Relaxed surfaces of Pt4Li3Ir (P3m1)

Miller indices refer to the conventional cell with roughly a = 2.7 Å, c = 17.4 Å. A slab's termination, or an adsorbate's site, needn't be the most stable one. Unless it was free, the lattice is the bulk crystal's, which may come from another functional.

A (0001) slab (1 Ir, 3 Li and 4 Pt atoms), relaxed in RPBE with the first 4 atoms held:
8
Lattice="2.732 0 0 -1.366 2.366 0 0 0 29.8205" pbc="T T F"
Pt 0 0 5.94
Li 0 1.577 8.028
Pt 0 0 10.23
Li 0 1.577 12.448
Ir 0 0 14.635
Pt 0 1.577 17.027
Li 0 0 19.257
Pt 0 1.577 21.378

A (0001) slab with OH added as an adsorbate (1 H, 7 Ir, 21 Li, 1 O and 28 Pt atoms), relaxed in RPBE with the first 28 atoms held:
58
Lattice="-1.366 7.098 0 -6.8301 2.366 0 0 0 29.8205" pbc="T T F"
Pt 0 0 5.94
Pt -4.098 2.366 5.94
Pt -1.366 2.366 5.94
Pt -5.464 4.732 5.94
Pt -2.732 4.732 5.94
Pt -6.83 7.098 5.94
Pt -4.098 7.098 5.94
Li -2.732 1.577 8.028
Li -6.83 3.943 8.028
Li -4.098 3.943 8.028
Li -1.366 3.943 8.028
Li -5.464 6.309 8.028
Li -2.732 6.309 8.028
Li -6.83 8.675 8.028
Pt 0 0 10.23
Pt -4.098 2.366 10.23
Pt -1.366 2.366 10.23
Pt -5.464 4.732 10.23
Pt -2.732 4.732 10.23
Pt -6.83 7.098 10.23
Pt -4.098 7.098 10.23
Li -2.732 1.577 12.448
Li -6.83 3.943 12.448
Li -4.098 3.943 12.448
Li -1.366 3.943 12.448
Li -5.464 6.309 12.448
Li -2.732 6.309 12.448
Li -6.83 8.675 12.448
Ir -6.832 2.382 14.628
Ir -4.096 2.368 14.638
Ir -1.354 2.359 14.622
Ir -5.477 4.723 14.626
Ir -2.731 4.731 14.641
Ir -6.834 7.093 14.638
Ir -4.096 7.099 14.639
Pt -2.728 1.581 17.031
Pt -4.103 3.942 17.016
Pt -1.363 3.937 17.029
Pt -5.465 6.306 17.016
Pt -2.732 6.312 17.017
Pt -6.833 8.676 17.012
Pt -6.832 3.943 17.126
Li -4.097 2.38 19.234
Li -2.732 4.726 19.223
Li -6.838 7.106 19.233
Li -4.114 7.098 19.237
Li -1.357 2.355 19.329
Li -5.453 4.749 19.276
Li -1.372 7.076 19.264
Pt -2.748 6.301 21.344
Pt -6.837 8.714 21.34
Pt -2.784 1.566 21.357
Pt -4.124 3.985 21.361
Pt -1.416 3.973 21.356
Pt -5.508 6.346 21.358
Pt -6.806 3.924 21.854
O -0.604 1.998 23.68
H -1.467 2.455 23.68

A (0001) slab with OH added as an adsorbate (1 H, 7 Ir, 21 Li, 1 O and 28 Pt atoms), relaxed in RPBE with the first 28 atoms held:
58
Lattice="-1.366 7.098 0 -6.8301 2.366 0 0 0 29.8205" pbc="T T F"
Pt 0 0 5.94
Pt -4.098 2.366 5.94
Pt -1.366 2.366 5.94
Pt -5.464 4.732 5.94
Pt -2.732 4.732 5.94
Pt -6.83 7.098 5.94
Pt -4.098 7.098 5.94
Li -2.732 1.577 8.028
Li -6.83 3.943 8.028
Li -4.098 3.943 8.028
Li -1.366 3.943 8.028
Li -5.464 6.309 8.028
Li -2.732 6.309 8.028
Li -6.83 8.675 8.028
Pt 0 0 10.23
Pt -4.098 2.366 10.23
Pt -1.366 2.366 10.23
Pt -5.464 4.732 10.23
Pt -2.732 4.732 10.23
Pt -6.83 7.098 10.23
Pt -4.098 7.098 10.23
Li -2.732 1.577 12.448
Li -6.83 3.943 12.448
Li -4.098 3.943 12.448
Li -1.366 3.943 12.448
Li -5.464 6.309 12.448
Li -2.732 6.309 12.448
Li -6.83 8.675 12.448
Ir -6.82 2.364 14.632
Ir -4.097 2.357 14.619
Ir -1.373 2.363 14.634
Ir -5.464 4.735 14.643
Ir -2.73 4.732 14.638
Ir -6.828 7.109 14.632
Ir -4.099 7.111 14.635
Pt -6.831 3.943 17.007
Pt -4.095 3.936 17.011
Pt -1.363 3.947 17.016
Pt -5.464 6.315 17.021
Pt -2.731 6.312 17.01
Pt -2.736 1.579 17.077
Pt -6.824 8.679 17.082
Li -6.823 2.371 19.239
Li -1.365 2.379 19.237
Li -5.451 4.724 19.202
Li -2.744 4.715 19.22
Li -6.852 7.103 19.28
Li -4.069 7.108 19.267
Li -4.097 2.308 19.379
Pt -6.851 3.964 21.309
Pt -4.114 3.979 21.327
Pt -5.443 6.277 21.309
Pt -2.692 6.279 21.321
Pt -1.371 3.936 21.37
Pt -2.65 1.571 21.603
Pt -6.902 8.672 21.62
O -4.093 1.582 23.255
H -5.476 7.754 23.57

A (0001) slab with OH added as an adsorbate (1 H, 7 Ir, 21 Li, 1 O and 28 Pt atoms), relaxed in RPBE with the first 28 atoms held:
58
Lattice="-1.366 7.098 0 -6.8301 2.366 0 0 0 29.8205" pbc="T T F"
Pt -2.732 1.577 5.928
Pt -6.83 3.943 5.928
Pt -4.098 3.943 5.928
Pt -1.366 3.943 5.928
Pt -5.464 6.309 5.928
Pt -2.732 6.309 5.928
Pt -6.83 8.675 5.928
Li 0 0 8.049
Li -4.098 2.366 8.049
Li -1.366 2.366 8.049
Li -5.464 4.732 8.049
Li -2.732 4.732 8.049
Li -6.83 7.098 8.049
Li -4.098 7.098 8.049
Pt -2.732 1.577 10.285
Pt -6.83 3.943 10.285
Pt -4.098 3.943 10.285
Pt -1.366 3.943 10.285
Pt -5.464 6.309 10.285
Pt -2.732 6.309 10.285
Pt -6.83 8.675 10.285
Ir 0 0 12.69
Ir -4.098 2.366 12.69
Ir -1.366 2.366 12.69
Ir -5.464 4.732 12.69
Ir -2.732 4.732 12.69
Ir -6.83 7.098 12.69
Ir -4.098 7.098 12.69
Li -2.731 1.576 14.88
Li -6.831 3.944 14.876
Li -4.1 3.943 14.879
Li -1.366 3.945 14.878
Li -5.461 6.309 14.877
Li -2.734 6.306 14.878
Li -6.83 8.675 14.875
Pt -4.096 2.36 17.109
Pt -1.367 2.362 17.11
Pt -5.463 4.728 17.082
Pt -2.732 4.725 17.091
Pt -6.831 7.093 17.084
Pt -4.097 7.101 17.085
Pt -8.194 9.46 17.076
Li -2.743 6.307 19.242
Li -6.843 3.935 19.272
Li -4.126 3.919 19.306
Li -1.338 3.927 19.322
Li -5.445 6.324 19.26
Li -6.821 8.657 19.273
Li -2.728 1.638 19.419
Pt -5.5 4.756 21.314
Pt -2.75 4.758 21.312
Pt -4.078 7.061 21.329
Pt -8.174 9.443 21.301
Pt -6.821 7.103 21.368
Pt -4.174 2.368 21.587
Pt -1.295 2.369 21.597
O -2.734 2.345 23.258
H -2.728 3.266 23.587

A (0001) slab with O2H added as an adsorbate (1 H, 7 Ir, 21 Li, 2 O and 28 Pt atoms), relaxed in RPBE with the first 28 atoms held:
59
Lattice="-1.366 7.098 0 -6.8301 2.366 0 0 0 29.8205" pbc="T T F"
Pt 0 0 5.94
Pt -4.098 2.366 5.94
Pt -1.366 2.366 5.94
Pt -5.464 4.732 5.94
Pt -2.732 4.732 5.94
Pt -6.83 7.098 5.94
Pt -4.098 7.098 5.94
Li -2.732 1.577 8.028
Li -6.83 3.943 8.028
Li -4.098 3.943 8.028
Li -1.366 3.943 8.028
Li -5.464 6.309 8.028
Li -2.732 6.309 8.028
Li -6.83 8.675 8.028
Pt 0 0 10.23
Pt -4.098 2.366 10.23
Pt -1.366 2.366 10.23
Pt -5.464 4.732 10.23
Pt -2.732 4.732 10.23
Pt -6.83 7.098 10.23
Pt -4.098 7.098 10.23
Li -2.732 1.577 12.448
Li -6.83 3.943 12.448
Li -4.098 3.943 12.448
Li -1.366 3.943 12.448
Li -5.464 6.309 12.448
Li -2.732 6.309 12.448
Li -6.83 8.675 12.448
Ir -6.83 2.381 14.624
Ir -4.098 2.37 14.64
Ir -1.35 2.359 14.628
Ir -5.475 4.725 14.626
Ir -2.732 4.734 14.64
Ir -6.829 7.097 14.638
Ir -4.093 7.096 14.636
Pt -2.729 1.578 17.014
Pt -4.101 3.944 17.022
Pt -1.362 3.943 17.01
Pt -5.462 6.306 17.025
Pt -2.728 6.316 17.027
Pt -6.833 8.678 17.019
Pt -6.826 3.944 17.126
Li -4.091 2.362 19.237
Li -1.398 2.382 19.243
Li -2.727 4.735 19.224
Li -6.819 7.103 19.237
Li -4.084 7.086 19.24
Li -6.818 2.369 19.313
Li -5.457 4.734 19.306
Pt -4.042 3.94 21.343
Pt -1.342 3.906 21.334
Pt -2.691 1.533 21.353
Pt -5.44 6.323 21.361
Pt -2.692 6.265 21.367
Pt -6.771 8.654 21.351
Pt -6.83 3.956 21.805
O -6.082 3.426 23.629
O -7.095 3.775 24.573
H -0.772 0.572 24.654

A (0001) slab with O2H added as an adsorbate (1 H, 7 Ir, 21 Li, 2 O and 28 Pt atoms), relaxed in RPBE with the first 28 atoms held:
59
Lattice="-1.366 7.098 0 -6.8301 2.366 0 0 0 29.8205" pbc="T T F"
Pt -2.732 1.577 5.928
Pt -6.83 3.943 5.928
Pt -4.098 3.943 5.928
Pt -1.366 3.943 5.928
Pt -5.464 6.309 5.928
Pt -2.732 6.309 5.928
Pt -6.83 8.675 5.928
Li 0 0 8.049
Li -4.098 2.366 8.049
Li -1.366 2.366 8.049
Li -5.464 4.732 8.049
Li -2.732 4.732 8.049
Li -6.83 7.098 8.049
Li -4.098 7.098 8.049
Pt -2.732 1.577 10.285
Pt -6.83 3.943 10.285
Pt -4.098 3.943 10.285
Pt -1.366 3.943 10.285
Pt -5.464 6.309 10.285
Pt -2.732 6.309 10.285
Pt -6.83 8.675 10.285
Ir 0 0 12.69
Ir -4.098 2.366 12.69
Ir -1.366 2.366 12.69
Ir -5.464 4.732 12.69
Ir -2.732 4.732 12.69
Ir -6.83 7.098 12.69
Ir -4.098 7.098 12.69
Li -2.732 1.576 14.875
Li -6.828 3.942 14.873
Li -4.098 3.942 14.874
Li -1.366 3.945 14.874
Li -5.462 6.311 14.873
Li -2.734 6.306 14.873
Li -6.828 8.676 14.873
Pt -6.829 2.365 17.075
Pt -4.094 2.363 17.084
Pt -1.366 2.365 17.121
Pt -5.462 4.733 17.077
Pt -2.729 4.729 17.084
Pt -6.832 7.094 17.085
Pt -4.097 7.099 17.085
Li -2.721 1.579 19.338
Li -6.795 3.931 19.263
Li -4.107 3.951 19.263
Li -5.471 6.333 19.27
Li -2.74 6.296 19.267
Li -6.832 8.671 19.251
Li -1.374 3.926 19.351
Pt -0.021 0.038 21.316
Pt -4.146 2.37 21.321
Pt -5.499 4.775 21.332
Pt -2.783 4.751 21.339
Pt -6.861 7.146 21.358
Pt -4.115 7.084 21.352
Pt -1.357 2.353 21.777
O -2.165 2.923 23.585
O -1.154 2.597 24.543
H -0.676 3.45 24.632

A (0001) slab (7 Ir, 21 Li and 28 Pt atoms), relaxed in RPBE with the first 28 atoms held:
56
Lattice="-1.366 7.098 0 -6.8301 2.366 0 0 0 29.8205" pbc="T T F"
Pt 0 0 5.94
Pt -4.098 2.366 5.94
Pt -1.366 2.366 5.94
Pt -5.464 4.732 5.94
Pt -2.732 4.732 5.94
Pt -6.83 7.098 5.94
Pt -4.098 7.098 5.94
Li -2.732 1.577 8.028
Li -6.83 3.943 8.028
Li -4.098 3.943 8.028
Li -1.366 3.943 8.028
Li -5.464 6.309 8.028
Li -2.732 6.309 8.028
Li -6.83 8.675 8.028
Pt 0 0 10.23
Pt -4.098 2.366 10.23
Pt -1.366 2.366 10.23
Pt -5.464 4.732 10.23
Pt -2.732 4.732 10.23
Pt -6.83 7.098 10.23
Pt -4.098 7.098 10.23
Li -2.732 1.577 12.448
Li -6.83 3.943 12.448
Li -4.098 3.943 12.448
Li -1.366 3.943 12.448
Li -5.464 6.309 12.448
Li -2.732 6.309 12.448
Li -6.83 8.675 12.448
Ir -0.002 0.008 14.633
Ir -4.1 2.369 14.639
Ir -1.363 2.365 14.634
Ir -5.471 4.731 14.633
Ir -2.734 4.734 14.643
Ir -6.832 7.1 14.639
Ir -4.099 7.099 14.639
Pt -2.734 1.581 17.027
Pt -4.103 3.946 17.027
Pt -1.368 3.945 17.025
Pt -5.466 6.311 17.029
Pt -2.734 6.313 17.027
Pt -6.834 8.678 17.029
Pt -6.833 3.946 17.053
Li -0.006 0.009 19.277
Li -4.105 2.372 19.27
Li -1.371 2.369 19.276
Li -5.473 4.736 19.278
Li -2.738 4.738 19.27
Li -6.837 7.102 19.27
Li -4.105 7.104 19.27
Pt -2.743 1.586 21.374
Pt -6.841 3.952 21.381
Pt -4.109 3.952 21.374
Pt -1.377 3.952 21.374
Pt -5.476 6.318 21.375
Pt -2.743 6.318 21.375
Pt -6.84 8.684 21.375
